Relaxed structures: Fm-3m Pt(111) on P-6m2 MoP(0001)

4 cells of Pt(111) on 3 of MoP(0001), with [1-10] along [1-100]; the film is strained by +0.5% and +0.5% in the plane and −0.5% along its normal. The learned potential PET-MAD placed the film on the substrate, for up to three pairs of terminations. DFT then relaxed up to 6 Å on each side of the interface, with the rest of the substrate held and the rest of the film rigid, and the same atoms of each slab alone.

The interface (Mo12P12Pt24), relaxed in r2SCAN+rVV10:
48
Lattice="0 5.5932 0 -4.8438 -2.7966 0 0 0 38.4" pbc="T T F"
P -4.843 -0.935 6.884
P -3.228 1.862 6.884
P -1.614 4.659 6.884
Mo -3.23 -0.003 8.475
Mo -1.615 2.793 8.475
Mo 0 5.59 8.475
P -1.615 -0.932 10.063
P -3.229 1.864 10.063
P 0 1.864 10.063
Mo -3.229 0 11.658
Mo 0 0 11.658
Mo -1.615 2.797 11.658
P -1.608 -0.925 13.251
P -3.231 1.856 13.25
P -0.011 1.871 13.251
Mo -4.825 -2.785 14.834
Mo -3.231 -0.022 14.832
Mo -1.632 2.808 14.833
P -1.536 -0.884 16.465
P -3.223 1.776 16.46
P -0.08 1.907 16.466
Mo -3.233 -0.205 17.962
Mo -4.649 2.893 17.97
Mo -1.8 2.909 17.973
Pt -3.25 -1.814 20.179
Pt -0.932 -0.442 20.18
Pt -3.271 1.084 20.161
Pt -0.753 2.338 20.2
Pt -2.476 -0.411 22.488
Pt -0.034 0.954 22.492
Pt -2.441 2.38 22.494
Pt -0.035 3.774 22.485
Pt -4.079 -0.426 24.752
Pt -1.645 0.976 24.753
Pt -4.057 2.369 24.752
Pt -1.645 3.786 24.751
Pt -3.247 -1.797 26.987
Pt -0.825 -0.399 26.987
Pt -3.247 0.999 26.987
Pt -0.825 2.398 26.987
Pt -2.438 -0.397 29.223
Pt -0.016 1.001 29.223
Pt -2.438 2.399 29.223
Pt -0.016 3.798 29.223
Pt -4.05 -0.393 31.499
Pt -1.629 1.005 31.499
Pt -4.05 2.403 31.499
Pt -1.629 3.801 31.499

The strained slab of Fm-3m Pt(111) alone (Pt24), relaxed in r2SCAN+rVV10:
24
Lattice="0 5.5932 0 -4.8438 -2.7966 0 0 0 25.6" pbc="T T F"
Pt -3.287 -1.879 7.181
Pt -0.865 -0.481 7.181
Pt -3.287 0.918 7.181
Pt -0.865 2.316 7.181
Pt -2.471 -0.469 9.459
Pt -0.049 0.929 9.459
Pt -2.471 2.328 9.459
Pt -0.049 3.726 9.459
Pt -4.063 -0.431 11.692
Pt -1.641 0.967 11.692
Pt -4.063 2.365 11.692
Pt -1.641 3.764 11.692
Pt -3.251 -1.822 13.916
Pt -0.829 -0.423 13.916
Pt -3.251 0.975 13.916
Pt -0.829 2.373 13.916
Pt -2.442 -0.422 16.152
Pt -0.02 0.977 16.152
Pt -2.442 2.375 16.152
Pt -0.02 3.773 16.152
Pt -4.054 -0.418 18.428
Pt -1.632 0.981 18.428
Pt -4.054 2.379 18.428
Pt -1.632 3.777 18.428

The interface (Mo12P12Pt24), relaxed in r2SCAN+rVV10:
48
Lattice="0 5.5932 0 -4.8438 -2.7966 0 0 0 38.4" pbc="T T F"
Mo -4.842 -2.796 6.955
Mo -3.228 0.001 6.955
Mo -1.613 2.797 6.955
P -4.843 -0.93 8.383
P -1.614 -0.93 8.383
P -3.228 1.867 8.383
Mo -3.229 0 10.05
Mo 0 0 10.05
Mo -1.615 2.797 10.05
P -1.615 -0.932 11.629
P -3.229 1.864 11.629
P 0 1.864 11.629
Mo -3.228 -0.003 13.245
Mo -4.841 2.794 13.217
Mo -1.611 2.796 13.244
P -4.843 -0.964 14.825
P -3.253 1.876 14.826
P -1.587 4.674 14.825
Mo -3.228 -0.004 16.428
Mo -4.843 2.794 16.396
Mo -1.613 2.794 16.423
P -3.089 1.784 18.054
P -0.005 2.027 18.056
P -1.757 4.575 18.056
Pt -0.003 0 19.231
Pt -2.438 1.402 20.223
Pt -0.001 2.779 20.224
Pt -2.41 4.196 20.223
Pt -4.034 -1.43 22.434
Pt -1.591 0.011 22.432
Pt -4.061 1.408 22.435
Pt -1.615 2.791 22.493
Pt -3.227 0.002 24.712
Pt -0.801 1.396 24.714
Pt -3.232 2.803 24.714
Pt -0.799 4.205 24.712
Pt -4.827 -2.768 26.948
Pt -2.405 -1.37 26.948
Pt -4.827 0.028 26.948
Pt -2.405 1.427 26.948
Pt -4.018 -1.368 29.184
Pt -1.596 0.03 29.184
Pt -4.018 1.428 29.184
Pt -1.596 2.826 29.184
Pt -3.209 0.034 31.46
Pt -0.787 1.432 31.46
Pt -3.209 2.83 31.46
Pt -0.787 4.229 31.46
